Relaxed crystal structures

CoRu2S6 (P63/mcm), relaxed in r2SCAN+rVV10:
{"group": "P6_3/mcm", "cell": {"a": 6.17, "c": 9.011}, "sites": [["Co", "2a", 0, 0, 0.25], ["Ru", "4d", "1/3", "2/3", 0], ["S", "12k", 0.342, 0, 0.1314]]}

CoRu2S6 (Pbca), relaxed in r2SCAN+rVV10:
{"group": "Pbca", "cell": {"a": 5.597, "b": 5.606, "c": 16.69}, "sites": [["Co", "4a", 0, 0, 0], ["Ru", "8c", -0.0002, 0.0066, 0.3342], ["S", "8c", 0.3898, 0.3938, 0.1277], ["S", "8c", 0.3887, 0.3929, 0.4641], ["S", "8c", 0.3876, 0.3821, 0.7967]]}

CoRu2S6 (Pnnm), relaxed in r2SCAN+rVV10:
{"group": "Pnnm", "cell": {"a": 4.547, "b": 5.585, "c": 10.609}, "sites": [["Co", "2a", 0, 0, 0], ["Ru", "4e", 0, 0, 0.3323], ["S", "4g", 0.1911, 0.3802, 0], ["S", "8h", 0.195, 0.3848, 0.3341]]}

CoRu2S6 (P21/c), relaxed in r2SCAN+rVV10:
{"group": "P2_1/c", "cell": {"a": 7.9, "b": 5.593, "c": 12.488, "beta": 108.39}, "sites": [["Co", "2a", 0, 0, 0], ["Co", "2b", 0.5, 0, 0], ["Ru", "4e", 0.6672, -0.0011, 0.3335], ["Ru", "4e", 0.1668, -0.0007, 0.3338], ["S", "4e", 0.1303, 0.3886, 0.2609], ["S", "4e", 0.7951, 0.389, 0.5896], ["S", "4e", 0.4634, 0.3889, 0.9266], ["S", "4e", 0.5551, 0.6097, 0.3344], ["S", "4e", 0.2212, 0.6116, 0.6655], ["S", "4e", 0.8895, 0.6121, 0.0001]]}

CoRu2S6 (Pca21), relaxed in r2SCAN+rVV10:
{"group": "Pca2_1", "cell": {"a": 5.599, "b": 33.36, "c": 5.601}, "sites": [["Co", "4a", 0.5004, 0.0408, 0], ["Co", "4a", 0.0018, 0.1225, -0.0002], ["Ru", "4a", 0.4997, 0.2051, 0.0065], ["Ru", "4a", 0, 0.2893, 0.0061], ["Ru", "4a", 0.5, 0.3736, 0.0064], ["Ru", "4a", 0, 0.4579, 0.0063], ["S", "4a", 0.3909, 0.0225, 0.3919], ["S", "4a", 0.6082, 0.0589, 0.6084], ["S", "4a", 0.1095, 0.1038, 0.6092], ["S", "4a", 0.8888, 0.1399, 0.3929], ["S", "4a", 0.3894, 0.1861, 0.3938], ["S", "4a", 0.6121, 0.2239, 0.6178], ["S", "4a", 0.1123, 0.2704, 0.6185], ["S", "4a", 0.8877, 0.3083, 0.3937], ["S", "4a", 0.3878, 0.3546, 0.3941], ["S", "4a", 0.6123, 0.3926, 0.6187], ["S", "4a", 0.1123, 0.4389, 0.6187], ["S", "4a", 0.8877, 0.4768, 0.394]]}

CoRu2S6 (P-3), relaxed in r2SCAN+rVV10:
{"group": "P-3", "cell": {"a": 7.907, "c": 19.304}, "sites": [["Co", "2d", "1/3", "2/3", 0.0822], ["Co", "6g", 0.3352, 0.1683, 0.0822], ["Ru", "2c", 0, 0, 0.2471], ["Ru", "6g", 0.001, 0.5016, 0.2473], ["Ru", "2d", "2/3", "1/3", 0.4156], ["Ru", "6g", 0.6668, 0.8334, 0.4158], ["S", "2c", 0, 0, 0.0537], ["S", "2d", "2/3", "1/3", 0.2183], ["S", "2d", "1/3", "2/3", 0.3884], ["S", "2c", 0, 0, 0.5567], ["S", "2d", "2/3", "1/3", 0.7247], ["S", "2d", "1/3", "2/3", 0.8926], ["S", "6g", 0.5735, 0.6457, 0.0179], ["S", "6g", 0.2411, 0.9816, 0.1815], ["S", "6g", 0.9084, 0.3172, 0.3502], ["S", "6g", 0.575, 0.6502, 0.5188], ["S", "6g", 0.2412, 0.9832, 0.6873], ["S", "6g", 0.9073, 0.3145, 0.8556]]}

RuS2 (Pnnm), relaxed in r2SCAN+rVV10:
{"group": "Pnnm", "cell": {"a": 4.55, "b": 5.635, "c": 3.569}, "sites": [["Ru", "2a", 0, 0, 0], ["S", "4g", 0.1968, 0.3822, 0]]}

FeRu2S6 (Pca21), no spin, relaxed in r2SCAN+rVV10:
{"group": "Pca2_1", "cell": {"a": 5.555, "b": 33.271, "c": 5.556}, "sites": [["Fe", "4a", 0.4996, 0.0403, 0], ["Fe", "4a", -0.0017, 0.1211, 0.0004], ["Ru", "4a", 0.5011, 0.2037, 0.0013], ["Ru", "4a", 0.0002, 0.2883, 0.0022], ["Ru", "4a", 0.5, 0.373, 0.0024], ["Ru", "4a", 0, 0.4577, 0.0024], ["S", "4a", 0.3855, 0.0218, 0.3858], ["S", "4a", 0.6144, 0.0587, 0.6132], ["S", "4a", 0.1151, 0.1026, 0.614], ["S", "4a", 0.8833, 0.1388, 0.3838], ["S", "4a", 0.39, 0.1839, 0.3913], ["S", "4a", 0.6114, 0.2228, 0.6135], ["S", "4a", 0.1121, 0.2691, 0.6147], ["S", "4a", 0.8883, 0.3074, 0.3904], ["S", "4a", 0.3882, 0.3538, 0.3905], ["S", "4a", 0.6118, 0.3921, 0.6144], ["S", "4a", 0.1118, 0.4385, 0.6144], ["S", "4a", 0.8882, 0.4768, 0.3904]]}

FeRu2S6 (P21/c), no spin, relaxed in r2SCAN+rVV10:
{"group": "P2_1/c", "cell": {"a": 7.847, "b": 5.549, "c": 12.407, "beta": 108.43}, "sites": [["Fe", "2a", 0, 0, 0], ["Fe", "2b", 0.5, 0, 0], ["Ru", "4e", 0.6673, 0.0006, 0.3336], ["Ru", "4e", 0.1665, 0.0026, 0.3334], ["S", "4e", 0.1296, 0.3885, 0.2597], ["S", "4e", 0.7937, 0.3916, 0.5874], ["S", "4e", 0.4638, 0.3807, 0.9269], ["S", "4e", 0.553, 0.6113, 0.337], ["S", "4e", 0.217, 0.6088, 0.6631], ["S", "4e", 0.8904, 0.6188, -0.0001]]}

FeS2 (Pa-3), no spin, relaxed in r2SCAN+rVV10:
{"group": "Pa-3", "cell": {"a": 5.386}, "sites": [["Fe", "4a", 0, 0, 0], ["S", "8c", 0.3847, 0.3847, 0.3847]]}
